Relaxed structures from a DFT study of these cases:
- the reaction SiMe3Cl → SiMe3* + Cl* (SiMe3Cl = chlorotrimethylsilane) on amorphous HfO2 with 6.7 OH per nm²
- chlorotrimethylsilane adsorbed on amorphous HfO2 with 6.7 OH per nm²
- the reaction O-H* + SiMe3Cl → O-SiMe3* + HCl (SiMe3Cl = chlorotrimethylsilane) on amorphous HfO2 with 6.7 OH per nm²

They can include metastable forms and reference structures, such as a clean host or a free molecule. Learned potentials proposed many of the starting structures, and made any amorphous part.

A slab (C3ClH23Hf28O63Si), relaxed in r2SCAN+rVV10 with the first 49 atoms held:
119
Lattice="11.0452 0 0 -0.3012 10.8186 0 0 0 32.5" pbc="T T F"
H 3.936 6.808 6
O 4.146 7.474 6.655
H 0.503 1.544 7.021
H 2.618 3.776 7.006
O 1.034 0.885 7.479
O 1.971 3.436 7.627
H 6.892 8.544 7.691
O 1.544 9.102 7.87
O 9.528 8.735 8.066
Hf 3.057 7.979 8.209
H 4.377 10.627 8.22
O 2.018 6.307 8.3
O 4.565 9.685 8.312
O 6.901 8.256 8.61
Hf -0.088 9.996 8.558
O 10.165 4.413 8.75
Hf 2.333 1.742 8.914
O 4.261 1.958 8.916
Hf 1.026 4.792 8.981
H 6.879 6.044 8.958
O 9.872 0.572 9.287
O 6.962 5.309 9.578
O 7.57 2.533 9.751
Hf 8.725 8.243 9.782
O 1.72 0.124 9.932
Hf 5.617 9.168 10.042
O 1.548 3.061 10.13
Hf 8.717 4.309 10.109
O 3.958 7.954 10.117
Hf 5.618 2.347 10.356
O 9.403 6.454 10.39
O 10.53 9.066 10.431
O 5.564 0.263 10.567
Hf 8.797 1.012 10.78
O 7.66 9.826 10.836
O 0.983 5.385 10.872
O 5.046 4.194 10.951
O 6.887 7.56 10.973
O 9.74 2.813 11.216
Hf 6.206 5.764 11.69
O 1.466 8.172 11.661
Hf 0.732 10.249 11.7
Hf -0.152 6.857 11.828
Hf 0.517 3.438 11.92
O 7.726 4.499 11.956
O 4.279 2.08 12.061
O 6.846 1.814 12.203
Hf 3.387 7.977 12.179
O 5.192 9.052 12.168
O 9.972 0.157 12.248
O 0.985 1.481 12.341
O 4.173 6.113 12.329
O 2.797 10.171 12.548
Hf 5.171 0.304 12.636
O 10.299 5.038 12.598
Hf 4.023 4.004 12.76
O 9.403 8.089 12.79
Hf 7.379 8.703 12.754
O 2.087 3.87 13.166
O 6.732 6.887 13.47
O 6.69 10.459 13.517
Hf 7.48 3.124 13.611
O 5.766 4.239 13.609
O 0.453 9.9 13.726
O 0.391 6.868 13.92
Hf 10.789 1.061 13.982
O 8.856 1.711 14.212
O -0.076 3.152 14.233
O 3.018 8.109 14.245
O 4.415 0.179 14.516
Hf 10.225 5.146 14.585
Hf 10.156 8.585 14.742
Hf 2.252 10.088 14.747
O 8.279 4.696 14.804
O 7.946 8.761 14.848
H 5.793 4.865 14.92
O 3.199 5.197 15.021
O 1.564 1.223 15.077
O 6.564 1.87 15.1
Hf 7.927 0.151 15.175
Hf 1.857 3.326 15.167
O 3.887 2.855 15.326
Hf 7.421 6.69 15.377
Hf 1.929 6.803 15.378
O 9.643 10.51 15.386
O 9.461 6.833 15.625
O 0.747 5.048 15.827
O 5.879 5.307 15.84
O 0.985 8.619 15.865
Hf 4.93 1.318 16.09
O 6.178 10.639 16.667
O 3.115 10.671 16.702
Hf 4.19 4.667 16.8
H 6.071 9.699 16.908
O 6.641 7.632 16.966
O 2.962 6.458 17.168
O 2.35 3.584 17.263
H 0.263 10.71 17.385
H 2.495 10.739 17.434
Cl 8.882 1.947 17.472
O 5.095 2.813 17.609
H 1.685 4.172 17.64
H 6.066 7.115 17.55
H 3.185 6.92 17.98
H 8.615 9.351 17.958
H 1.063 1.387 18.208
H 5.83 2.878 18.223
C 0.54 0.435 18.332
O 4.911 5.547 18.485
Si 9.829 0.664 18.871
C 8.585 9.889 18.908
H 5.57 5.155 19.059
H 0.761 10.661 19.091
H 7.536 10.043 19.162
H 9.025 9.231 19.664
H 10.201 2.549 20.428
C 9.708 1.577 20.488
H 8.668 1.74 20.777
H 10.192 1.002 21.281

A slab (C3ClH23Hf28O63Si), relaxed in r2SCAN+rVV10 with the first 49 atoms held:
119
Lattice="11.0452 0 0 -0.3012 10.8186 0 0 0 32.5" pbc="T T F"
H 3.936 6.808 6
O 4.146 7.474 6.655
H 0.503 1.544 7.021
H 2.618 3.776 7.006
O 1.034 0.885 7.479
O 1.971 3.436 7.627
H 6.892 8.544 7.691
O 1.544 9.102 7.87
O 9.528 8.735 8.066
Hf 3.057 7.979 8.209
H 4.377 10.627 8.22
O 2.018 6.307 8.3
O 4.565 9.685 8.312
O 6.901 8.256 8.61
Hf -0.088 9.996 8.558
O 10.165 4.413 8.75
Hf 2.333 1.742 8.914
O 4.261 1.958 8.916
Hf 1.026 4.792 8.981
H 6.879 6.044 8.958
O 9.872 0.572 9.287
O 6.962 5.309 9.578
O 7.57 2.533 9.751
Hf 8.725 8.243 9.782
O 1.72 0.124 9.932
Hf 5.617 9.168 10.042
O 1.548 3.061 10.13
Hf 8.717 4.309 10.109
O 3.958 7.954 10.117
Hf 5.618 2.347 10.356
O 9.403 6.454 10.39
O 10.53 9.066 10.431
O 5.564 0.263 10.567
Hf 8.797 1.012 10.78
O 7.66 9.826 10.836
O 0.983 5.385 10.872
O 5.046 4.194 10.951
O 6.887 7.56 10.973
O 9.74 2.813 11.216
Hf 6.206 5.764 11.69
O 1.466 8.172 11.661
Hf 0.732 10.249 11.7
Hf -0.152 6.857 11.828
Hf 0.517 3.438 11.92
O 7.726 4.499 11.956
O 4.279 2.08 12.061
O 6.846 1.814 12.203
Hf 3.387 7.977 12.179
O 5.192 9.052 12.168
O 9.973 0.157 12.248
O 0.986 1.48 12.341
O 4.173 6.113 12.329
O 2.797 10.171 12.548
Hf 5.171 0.304 12.636
O 10.299 5.037 12.598
Hf 4.023 4.005 12.76
O 9.402 8.089 12.79
Hf 7.379 8.704 12.754
O 2.087 3.869 13.166
O 6.732 6.887 13.47
O 6.691 10.46 13.517
Hf 7.48 3.124 13.611
O 5.766 4.237 13.61
O 0.454 9.899 13.726
O 0.39 6.868 13.92
Hf 10.789 1.06 13.982
O 8.856 1.711 14.212
O -0.076 3.152 14.233
O 3.018 8.108 14.245
O 4.416 0.178 14.516
Hf 10.224 5.145 14.584
Hf 10.156 8.584 14.742
Hf 2.253 10.087 14.746
O 8.279 4.695 14.804
O 7.946 8.76 14.848
H 5.794 4.863 14.922
O 3.199 5.195 15.02
O 1.565 1.222 15.075
O 6.565 1.868 15.101
Hf 7.927 0.151 15.176
Hf 1.858 3.326 15.167
O 3.887 2.854 15.33
Hf 7.42 6.69 15.377
Hf 1.929 6.802 15.378
O 9.643 10.509 15.385
O 9.46 6.832 15.626
O 0.747 5.048 15.826
O 5.879 5.306 15.842
O 0.985 8.617 15.865
Hf 4.931 1.314 16.091
O 6.177 10.636 16.666
O 3.115 10.67 16.701
Hf 4.191 4.663 16.8
H 6.069 9.695 16.905
O 6.637 7.633 16.964
O 2.962 6.457 17.167
O 2.348 3.583 17.263
H 0.276 10.71 17.387
H 2.495 10.739 17.434
Cl 8.878 1.934 17.478
H 6.062 7.115 17.548
O 5.096 2.81 17.61
H 1.685 4.173 17.64
H 8.634 9.336 17.924
H 3.186 6.917 17.98
H 1.056 1.396 18.204
H 5.823 2.874 18.233
C 0.546 0.438 18.332
O 4.909 5.541 18.486
Si 9.83 0.645 18.867
C 8.604 9.858 18.883
H 5.569 5.152 19.062
H 7.555 9.995 19.146
H 0.774 10.674 19.094
H 9.057 9.194 19.625
H 10.179 2.513 20.449
C 9.692 1.538 20.493
H 8.648 1.69 20.775
H 10.172 0.956 21.283

A slab (C3ClH23Hf28O63Si), relaxed in r2SCAN+rVV10 with the first 49 atoms held:
119
Lattice="11.0452 0 0 -0.3012 10.8186 0 0 0 32.5" pbc="T T F"
H 3.936 6.808 6
O 4.146 7.474 6.655
H 0.503 1.544 7.021
H 2.618 3.776 7.006
O 1.034 0.885 7.479
O 1.971 3.436 7.627
H 6.892 8.544 7.691
O 1.544 9.102 7.87
O 9.528 8.735 8.066
Hf 3.057 7.979 8.209
H 4.377 10.627 8.22
O 2.018 6.307 8.3
O 4.565 9.685 8.312
O 6.901 8.256 8.61
Hf -0.088 9.996 8.558
O 10.165 4.413 8.75
Hf 2.333 1.742 8.914
O 4.261 1.958 8.916
Hf 1.026 4.792 8.981
H 6.879 6.044 8.958
O 9.872 0.572 9.287
O 6.962 5.309 9.578
O 7.57 2.533 9.751
Hf 8.725 8.243 9.782
O 1.72 0.124 9.932
Hf 5.617 9.168 10.042
O 1.548 3.061 10.13
Hf 8.717 4.309 10.109
O 3.958 7.954 10.117
Hf 5.618 2.347 10.356
O 9.403 6.454 10.39
O 10.53 9.066 10.431
O 5.564 0.263 10.567
Hf 8.797 1.012 10.78
O 7.66 9.826 10.836
O 0.983 5.385 10.872
O 5.046 4.194 10.951
O 6.887 7.56 10.973
O 9.74 2.813 11.216
Hf 6.206 5.764 11.69
O 1.466 8.172 11.661
Hf 0.732 10.249 11.7
Hf -0.152 6.857 11.828
Hf 0.517 3.438 11.92
O 7.726 4.499 11.956
O 4.279 2.08 12.061
O 6.846 1.814 12.203
Hf 3.387 7.977 12.179
O 5.192 9.052 12.168
O 9.966 0.161 12.256
O 0.983 1.481 12.341
O 4.172 6.113 12.328
O 2.798 10.177 12.549
Hf 5.154 0.3 12.637
O 10.297 5.035 12.595
Hf 7.384 8.698 12.747
Hf 4.023 4.005 12.765
O 9.408 8.091 12.792
O 2.086 3.872 13.164
O 6.735 6.885 13.467
O 6.69 10.459 13.493
Hf 7.481 3.126 13.603
O 5.771 4.242 13.606
O 0.453 9.905 13.729
O 0.397 6.865 13.917
Hf 10.791 1.063 13.988
O 8.859 1.721 14.236
O -0.072 3.154 14.242
O 3.02 8.11 14.243
O 4.429 0.156 14.531
Hf 10.228 5.151 14.58
O 8.285 4.692 14.812
Hf 10.161 8.596 14.752
O 7.943 8.764 14.837
Hf 2.251 10.087 14.761
H 5.796 4.867 14.919
O 3.199 5.192 15.021
Hf 7.917 0.135 15.145
O 1.57 1.226 15.076
O 6.563 1.868 15.09
Hf 1.866 3.33 15.169
O 3.896 2.851 15.31
Hf 7.422 6.694 15.377
Hf 1.937 6.801 15.377
O 9.632 10.521 15.391
O 9.463 6.839 15.612
O 0.739 5.051 15.838
O 5.884 5.308 15.839
O 0.993 8.618 15.861
Hf 4.932 1.325 16.095
O 3.12 10.675 16.71
O 6.242 10.693 16.705
Hf 4.202 4.663 16.814
H 8.097 2.744 16.884
H 9.84 2.454 16.996
O 6.65 7.632 16.966
H 6.144 9.765 16.992
O 2.971 6.46 17.168
O 2.349 3.595 17.259
H 2.528 10.717 17.466
C 8.897 2.413 17.551
O 5.076 2.808 17.603
H 1.693 4.204 17.619
H 6.074 7.124 17.559
H 8.722 1.375 17.851
H 9.893 5.527 17.96
H 3.18 6.918 17.986
H 8.138 5.626 18.149
H 5.63 2.846 18.392
O 4.93 5.523 18.489
C 9.062 5.302 18.635
Si 8.997 3.499 19.053
H 5.564 5.107 19.079
H 9.183 5.912 19.533
H 0.285 3.063 19.679
Cl 7.193 3.213 20.116
C 10.366 2.966 20.186
H 10.248 1.921 20.477
H 10.398 3.572 21.093

A slab (C3ClH23Hf28O63Si), relaxed in r2SCAN+rVV10 with the first 49 atoms held:
119
Lattice="11.0452 0 0 -0.3012 10.8186 0 0 0 32.5" pbc="T T F"
H 3.936 6.808 6
O 4.146 7.474 6.655
H 0.503 1.544 7.021
H 2.618 3.776 7.006
O 1.034 0.885 7.479
O 1.971 3.436 7.627
H 6.892 8.544 7.691
O 1.544 9.102 7.87
O 9.528 8.735 8.066
Hf 3.057 7.979 8.209
H 4.377 10.627 8.22
O 2.018 6.307 8.3
O 4.565 9.685 8.312
O 6.901 8.256 8.61
Hf -0.088 9.996 8.558
O 10.165 4.413 8.75
Hf 2.333 1.742 8.914
O 4.261 1.958 8.916
Hf 1.026 4.792 8.981
H 6.879 6.044 8.958
O 9.872 0.572 9.287
O 6.962 5.309 9.578
O 7.57 2.533 9.751
Hf 8.725 8.243 9.782
O 1.72 0.124 9.932
Hf 5.617 9.168 10.042
O 1.548 3.061 10.13
Hf 8.717 4.309 10.109
O 3.958 7.954 10.117
Hf 5.618 2.347 10.356
O 9.403 6.454 10.39
O 10.53 9.066 10.431
O 5.564 0.263 10.567
Hf 8.797 1.012 10.78
O 7.66 9.826 10.836
O 0.983 5.385 10.872
O 5.046 4.194 10.951
O 6.887 7.56 10.973
O 9.74 2.813 11.216
Hf 6.206 5.764 11.69
O 1.466 8.172 11.661
Hf 0.732 10.249 11.7
Hf -0.152 6.857 11.828
Hf 0.517 3.438 11.92
O 7.726 4.499 11.956
O 4.279 2.08 12.061
O 6.846 1.814 12.203
Hf 3.387 7.977 12.179
O 5.192 9.052 12.168
O 9.975 0.158 12.247
O 0.989 1.483 12.342
O 4.174 6.114 12.33
O 2.795 10.173 12.549
Hf 5.171 0.303 12.636
O 10.299 5.039 12.6
Hf 4.028 3.998 12.769
O 9.408 8.091 12.795
Hf 7.383 8.701 12.752
O 2.086 3.887 13.159
O 6.736 6.891 13.471
O 6.694 10.458 13.51
Hf 7.486 3.13 13.603
O 5.778 4.255 13.602
O 0.452 9.904 13.729
O 0.394 6.866 13.924
Hf 10.789 1.063 13.982
O 8.856 1.713 14.207
O -0.072 3.153 14.23
O 3.015 8.11 14.246
O 4.423 0.16 14.519
Hf 10.229 5.147 14.588
O 8.284 4.703 14.798
Hf 10.158 8.595 14.752
O 7.95 8.766 14.847
Hf 2.252 10.085 14.75
H 5.807 4.876 14.904
O 3.2 5.209 15.02
O 1.567 1.231 15.075
O 6.561 1.871 15.082
Hf 7.924 0.15 15.167
Hf 1.864 3.334 15.152
O 3.897 2.86 15.257
Hf 7.432 6.7 15.381
Hf 1.925 6.806 15.381
O 9.638 10.523 15.392
O 9.471 6.836 15.629
O 0.749 5.036 15.84
O 5.89 5.317 15.829
O 0.99 8.623 15.868
Hf 4.923 1.335 16.071
O 3.111 10.689 16.702
O 6.195 10.675 16.678
Hf 4.206 4.687 16.787
H 6.088 9.745 16.95
O 6.666 7.626 16.981
O 2.41 3.544 17.242
O 2.961 6.46 17.171
H 0.868 1.191 17.402
Cl 8.707 2.287 17.386
H 2.502 10.731 17.445
O 5.144 2.843 17.573
H 6.09 7.112 17.569
H 1.755 4.091 17.691
H 5.991 2.93 18.022
H 3.178 6.915 17.988
H 10.709 10.64 18.043
C 0.374 0.802 18.295
H 10.906 4.228 18.423
O 4.914 5.56 18.48
Si 10.107 1.945 18.927
H 1.127 0.678 19.082
H 5.538 5.125 19.063
C 10.735 3.65 19.336
H 0.622 3.602 19.904
H 10.003 4.201 19.93
H 8.715 0.231 20.021
C 9.158 1.18 20.329
H 8.356 1.834 20.676
H 9.822 0.983 21.175

A slab (C3ClH23Hf28O63Si), relaxed in r2SCAN+rVV10 with the first 49 atoms held:
119
Lattice="11.0452 0 0 -0.3012 10.8186 0 0 0 32.5" pbc="T T F"
H 3.936 6.808 6
O 4.146 7.474 6.655
H 0.503 1.544 7.021
H 2.618 3.776 7.006
O 1.034 0.885 7.479
O 1.971 3.436 7.627
H 6.892 8.544 7.691
O 1.544 9.102 7.87
O 9.528 8.735 8.066
Hf 3.057 7.979 8.209
H 4.377 10.627 8.22
O 2.018 6.307 8.3
O 4.565 9.685 8.312
O 6.901 8.256 8.61
Hf -0.088 9.996 8.558
O 10.165 4.413 8.75
Hf 2.333 1.742 8.914
O 4.261 1.958 8.916
Hf 1.026 4.792 8.981
H 6.879 6.044 8.958
O 9.872 0.572 9.287
O 6.962 5.309 9.578
O 7.57 2.533 9.751
Hf 8.725 8.243 9.782
O 1.72 0.124 9.932
Hf 5.617 9.168 10.042
O 1.548 3.061 10.13
Hf 8.717 4.309 10.109
O 3.958 7.954 10.117
Hf 5.618 2.347 10.356
O 9.403 6.454 10.39
O 10.53 9.066 10.431
O 5.564 0.263 10.567
Hf 8.797 1.012 10.78
O 7.66 9.826 10.836
O 0.983 5.385 10.872
O 5.046 4.194 10.951
O 6.887 7.56 10.973
O 9.74 2.813 11.216
Hf 6.206 5.764 11.69
O 1.466 8.172 11.661
Hf 0.732 10.249 11.7
Hf -0.152 6.857 11.828
Hf 0.517 3.438 11.92
O 7.726 4.499 11.956
O 4.279 2.08 12.061
O 6.846 1.814 12.203
Hf 3.387 7.977 12.179
O 5.192 9.052 12.168
O 9.969 0.159 12.252
O 0.986 1.481 12.339
O 4.176 6.114 12.333
O 2.798 10.178 12.549
Hf 5.154 0.299 12.633
O 10.295 5.038 12.593
Hf 7.383 8.701 12.747
Hf 4.032 3.997 12.783
O 9.406 8.094 12.788
O 2.087 3.888 13.158
O 6.741 6.888 13.473
O 6.688 10.462 13.496
Hf 7.488 3.132 13.601
O 5.787 4.263 13.607
O 0.453 9.906 13.728
O 0.388 6.873 13.919
Hf 10.79 1.062 13.982
O 8.858 1.718 14.223
O -0.074 3.154 14.227
O 3.01 8.112 14.243
O 4.432 0.147 14.53
Hf 10.227 5.156 14.577
Hf 10.155 8.6 14.747
O 8.289 4.694 14.812
O 7.946 8.77 14.835
Hf 2.249 10.084 14.761
H 5.811 4.859 14.932
O 3.2 5.217 15.018
Hf 7.918 0.14 15.146
O 1.57 1.229 15.068
O 6.572 1.887 15.099
O 3.916 2.873 15.225
Hf 1.861 3.326 15.153
Hf 7.416 6.701 15.38
Hf 1.92 6.805 15.38
O 9.633 10.524 15.387
O 9.459 6.845 15.615
O 0.744 5.041 15.821
O 5.889 5.298 15.857
O 0.988 8.625 15.863
Hf 4.923 1.344 16.063
H 9.75 2.677 16.658
O 3.106 10.707 16.709
O 6.221 10.699 16.686
Hf 4.176 4.688 16.795
O 6.591 7.692 16.916
H 6.115 9.763 16.95
H 8.139 2.164 17.157
O 2.393 3.531 17.224
O 2.96 6.465 17.168
H 2.49 10.782 17.443
C 9.174 2.285 17.499
H 6.024 7.195 17.523
O 5.07 2.809 17.606
H 1.703 3.974 17.735
H 9.587 1.315 17.784
H 7.524 4.943 17.812
H 9.155 5.646 17.753
H 3.114 6.892 18.014
C 8.441 5.115 18.388
O 4.858 5.503 18.52
H 4.986 2.737 18.559
Si 9.12 3.475 18.923
H 5.592 5.134 19.016
H 8.206 5.767 19.232
Cl 0.029 3.787 19.602
H 7.131 2.561 20.032
C 8.163 2.751 20.343
H 8.591 1.801 20.667
H 8.143 3.426 21.2

A slab (C3ClH23Hf28O63Si), relaxed in r2SCAN+rVV10 with the first 49 atoms held:
119
Lattice="11.0452 0 0 -0.3012 10.8186 0 0 0 32.5" pbc="T T F"
H 3.936 6.808 6
O 4.146 7.474 6.655
H 0.503 1.544 7.021
H 2.618 3.776 7.006
O 1.034 0.885 7.479
O 1.971 3.436 7.627
H 6.892 8.544 7.691
O 1.544 9.102 7.87
O 9.528 8.735 8.066
Hf 3.057 7.979 8.209
H 4.377 10.627 8.22
O 2.018 6.307 8.3
O 4.565 9.685 8.312
O 6.901 8.256 8.61
Hf -0.088 9.996 8.558
O 10.165 4.413 8.75
Hf 2.333 1.742 8.914
O 4.261 1.958 8.916
Hf 1.026 4.792 8.981
H 6.879 6.044 8.958
O 9.872 0.572 9.287
O 6.962 5.309 9.578
O 7.57 2.533 9.751
Hf 8.725 8.243 9.782
O 1.72 0.124 9.932
Hf 5.617 9.168 10.042
O 1.548 3.061 10.13
Hf 8.717 4.309 10.109
O 3.958 7.954 10.117
Hf 5.618 2.347 10.356
O 9.403 6.454 10.39
O 10.53 9.066 10.431
O 5.564 0.263 10.567
Hf 8.797 1.012 10.78
O 7.66 9.826 10.836
O 0.983 5.385 10.872
O 5.046 4.194 10.951
O 6.887 7.56 10.973
O 9.74 2.813 11.216
Hf 6.206 5.764 11.69
O 1.466 8.172 11.661
Hf 0.732 10.249 11.7
Hf -0.152 6.857 11.828
Hf 0.517 3.438 11.92
O 7.726 4.499 11.956
O 4.279 2.08 12.061
O 6.846 1.814 12.203
Hf 3.387 7.977 12.179
O 5.192 9.052 12.168
O 9.979 0.159 12.244
O 0.992 1.484 12.343
O 4.171 6.113 12.331
O 2.797 10.174 12.549
Hf 5.173 0.303 12.638
O 10.296 5.038 12.596
Hf 4.027 3.995 12.767
O 9.402 8.093 12.791
Hf 7.378 8.703 12.755
O 2.085 3.899 13.167
O 6.734 6.888 13.47
O 6.695 10.46 13.515
Hf 7.478 3.128 13.609
O 5.77 4.254 13.611
O 0.454 9.9 13.726
O 0.388 6.869 13.916
Hf 10.789 1.062 13.981
O 8.857 1.714 14.207
O -0.073 3.152 14.226
O 3.015 8.111 14.244
O 4.423 0.164 14.517
Hf 10.223 5.143 14.582
Hf 10.153 8.588 14.742
Hf 2.255 10.092 14.746
O 8.277 4.699 14.808
H 5.776 4.886 14.929
O 7.941 8.758 14.852
O 1.562 1.223 15.078
O 6.563 1.873 15.089
O 3.196 5.211 15.055
Hf 7.925 0.157 15.175
Hf 1.86 3.326 15.16
O 3.886 2.855 15.268
Hf 7.429 6.687 15.375
Hf 1.918 6.805 15.365
O 9.64 10.51 15.38
O 9.467 6.833 15.621
O 0.741 5.047 15.825
O 5.864 5.329 15.849
O 0.984 8.62 15.869
Hf 4.925 1.334 16.079
O 6.17 10.65 16.661
O 3.111 10.687 16.704
Hf 4.186 4.685 16.823
H 6.055 9.713 16.905
O 6.685 7.622 16.992
O 2.943 6.489 17.187
O 2.344 3.588 17.255
Cl 8.897 1.936 17.448
H 0.274 10.677 17.4
H 2.474 10.799 17.416
O 5.049 2.815 17.579
H 1.661 4.176 17.601
H 6.178 7.053 17.585
H 8.628 9.336 17.949
H 3.013 7.056 17.956
H 1.059 1.377 18.19
C 0.544 0.424 18.333
H 5.587 2.984 18.357
O 4.984 5.324 18.556
Si 9.827 0.659 18.857
C 8.587 9.881 18.895
H 7.533 10.033 19.135
H 0.766 10.672 19.109
H 4.749 5.998 19.191
H 9.019 9.229 19.661
H 10.213 2.541 20.411
C 9.699 1.579 20.468
H 8.658 1.768 20.736
H 10.157 0.999 21.273

A slab (C3ClH23Hf28O63Si), relaxed in r2SCAN+rVV10 with the first 49 atoms held:
119
Lattice="11.0452 0 0 -0.3012 10.8186 0 0 0 32.5" pbc="T T F"
H 3.936 6.808 6
O 4.146 7.474 6.655
H 0.503 1.544 7.021
H 2.618 3.776 7.005
O 1.034 0.885 7.479
O 1.971 3.436 7.627
H 6.892 8.544 7.691
O 1.544 9.102 7.87
O 9.528 8.735 8.066
Hf 3.057 7.979 8.209
H 4.377 10.627 8.22
O 2.018 6.307 8.3
O 4.565 9.685 8.312
O 6.901 8.256 8.61
Hf -0.088 9.996 8.558
O 10.165 4.413 8.75
Hf 2.333 1.742 8.914
O 4.261 1.958 8.916
Hf 1.026 4.792 8.981
H 6.879 6.044 8.958
O 9.872 0.572 9.287
O 6.962 5.309 9.578
O 7.57 2.533 9.751
Hf 8.725 8.243 9.782
O 1.72 0.124 9.932
Hf 5.617 9.168 10.042
O 1.548 3.061 10.13
Hf 8.717 4.309 10.109
O 3.958 7.954 10.117
Hf 5.618 2.347 10.356
O 9.403 6.454 10.39
O 10.53 9.066 10.431
O 5.564 0.263 10.567
Hf 8.797 1.012 10.78
O 7.66 9.826 10.836
O 0.983 5.385 10.872
O 5.046 4.194 10.951
O 6.887 7.56 10.973
O 9.74 2.813 11.216
Hf 6.206 5.764 11.69
O 1.466 8.172 11.661
Hf 0.732 10.249 11.7
Hf -0.152 6.857 11.828
Hf 0.517 3.438 11.92
O 7.726 4.499 11.956
O 4.279 2.08 12.061
O 6.846 1.814 12.203
Hf 3.387 7.977 12.179
O 5.192 9.052 12.168
O 9.976 0.157 12.232
O 0.987 1.48 12.343
O 4.168 6.114 12.324
O 2.78 10.153 12.546
O 10.293 5.038 12.591
Hf 5.226 0.312 12.652
Hf 4.016 3.995 12.757
O 9.403 8.094 12.83
Hf 7.371 8.705 12.79
O 2.077 3.868 13.169
O 6.761 6.878 13.474
Hf 7.471 3.124 13.606
O 5.768 4.286 13.588
O 6.696 10.444 13.59
O 0.44 9.887 13.724
O 0.425 6.842 13.906
Hf 10.755 1.05 13.964
O 8.833 1.716 14.198
O 10.952 3.143 14.209
O 3.034 8.112 14.261
O 4.35 0.227 14.478
Hf 10.251 5.124 14.574
Hf 2.237 10.086 14.719
O 8.286 4.717 14.797
H 5.762 5.006 14.783
Hf 10.154 8.589 14.763
O 7.919 8.697 14.947
O 6.482 1.883 15.016
O 3.212 5.226 14.958
O 1.535 1.223 15.072
Hf 1.824 3.283 15.143
O 3.877 2.903 15.233
Hf 7.937 0.22 15.306
O 9.625 10.497 15.327
Hf 7.514 6.65 15.389
Hf 1.918 6.811 15.362
O 9.537 6.798 15.621
O 5.836 5.434 15.736
O 0.774 5.018 15.822
O 0.991 8.595 15.865
Hf 4.895 1.331 16.055
O 5.96 10.547 16.544
Hf 4.197 4.643 16.619
H 5.606 9.654 16.602
O 3.073 10.683 16.679
O 2.437 3.543 17.226
O 3.042 6.405 17.156
Cl 8.44 1.602 17.411
O 7.089 7.124 17.351
H 2.443 10.737 17.404
O 5.231 2.906 17.49
H 9.256 9.548 17.643
H 6.186 2.903 17.675
H 1.76 4.05 17.686
H 10.168 8.036 17.85
H 5.994 6.215 17.962
H 3.17 6.889 17.974
C 9.408 8.683 18.293
O 5.279 5.584 18.359
Si 7.839 7.767 18.689
H 5.759 4.953 18.906
H 6.478 9.817 18.956
H 9.821 9.082 19.226
H 8.791 5.541 19.267
C 6.636 8.908 19.541
H 5.669 8.424 19.701
C 8.264 6.328 19.814
H 7.381 5.885 20.283
H 7.019 9.211 20.52
H 8.917 6.654 20.628

A slab (H14Hf28O63), relaxed in r2SCAN+rVV10 with the first 49 atoms held:
105
Lattice="11.0452 0 0 -0.3012 10.8186 0 0 0 32.5" pbc="T T F"
H 3.936 6.808 6
O 4.147 7.473 6.655
H 0.503 1.544 7.021
H 2.618 3.776 7.005
O 1.034 0.885 7.479
O 1.971 3.436 7.627
H 6.892 8.544 7.691
O 1.544 9.102 7.869
O 9.528 8.735 8.066
Hf 3.057 7.979 8.209
H 4.377 10.627 8.22
O 2.018 6.307 8.3
O 4.565 9.685 8.312
O 6.901 8.257 8.61
Hf -0.088 9.996 8.559
O 10.165 4.413 8.75
Hf 2.333 1.742 8.914
O 4.261 1.958 8.916
Hf 1.026 4.792 8.981
H 6.879 6.044 8.958
O 9.872 0.572 9.287
O 6.962 5.309 9.578
O 7.571 2.533 9.751
Hf 8.725 8.243 9.782
O 1.72 0.124 9.932
Hf 5.617 9.168 10.042
O 1.548 3.061 10.13
Hf 8.717 4.309 10.109
O 3.958 7.954 10.117
Hf 5.618 2.347 10.356
O 9.403 6.454 10.389
O 10.53 9.066 10.431
O 5.564 0.263 10.567
Hf 8.797 1.012 10.78
O 7.66 9.826 10.836
O 0.983 5.385 10.872
O 5.046 4.194 10.951
O 6.887 7.56 10.973
O 9.74 2.813 11.216
Hf 6.206 5.764 11.69
O 1.466 8.172 11.661
Hf 0.733 10.249 11.7
Hf -0.152 6.857 11.828
Hf 0.517 3.438 11.92
O 7.726 4.499 11.956
O 4.279 2.079 12.061
O 6.846 1.814 12.203
Hf 3.387 7.977 12.179
O 5.192 9.052 12.168
O 9.96 0.165 12.261
O 0.984 1.479 12.34
O 4.173 6.112 12.331
O 2.796 10.18 12.549
Hf 5.155 0.299 12.636
O 10.295 5.038 12.593
Hf 7.384 8.695 12.744
Hf 4.03 3.997 12.772
O 9.407 8.093 12.791
O 2.089 3.894 13.161
O 6.737 6.884 13.468
O 6.695 10.459 13.483
Hf 7.478 3.127 13.61
O 5.775 4.254 13.616
O 0.45 9.903 13.729
O 0.391 6.869 13.913
Hf 10.788 1.063 13.989
O -0.069 3.153 14.222
O 3.016 8.11 14.238
O 8.86 1.729 14.262
O 4.439 0.132 14.534
Hf 10.224 5.149 14.578
O 8.279 4.7 14.808
Hf 10.156 8.597 14.751
O 7.94 8.761 14.836
Hf 2.249 10.087 14.76
H 5.78 4.89 14.941
O 3.202 5.205 15.045
Hf 7.911 0.131 15.138
O 1.568 1.223 15.071
O 6.559 1.862 15.078
Hf 1.864 3.326 15.157
O 3.894 2.848 15.256
Hf 7.43 6.691 15.375
Hf 1.924 6.8 15.359
O 9.627 10.52 15.391
O 9.467 6.837 15.613
O 0.744 5.046 15.82
O 5.868 5.334 15.859
O 0.995 8.618 15.862
Hf 4.926 1.336 16.079
O 3.106 10.697 16.712
O 6.245 10.709 16.707
Hf 4.186 4.68 16.825
O 6.695 7.644 16.982
H 6.153 9.786 17.007
O 2.354 3.578 17.241
O 2.957 6.49 17.174
H 2.484 10.8 17.437
O 5.053 2.809 17.574
H 1.671 4.139 17.626
H 6.192 7.097 17.598
H 2.983 7.027 17.967
H 5.48 2.97 18.419
O 4.933 5.273 18.589
H 4.705 5.95 19.223
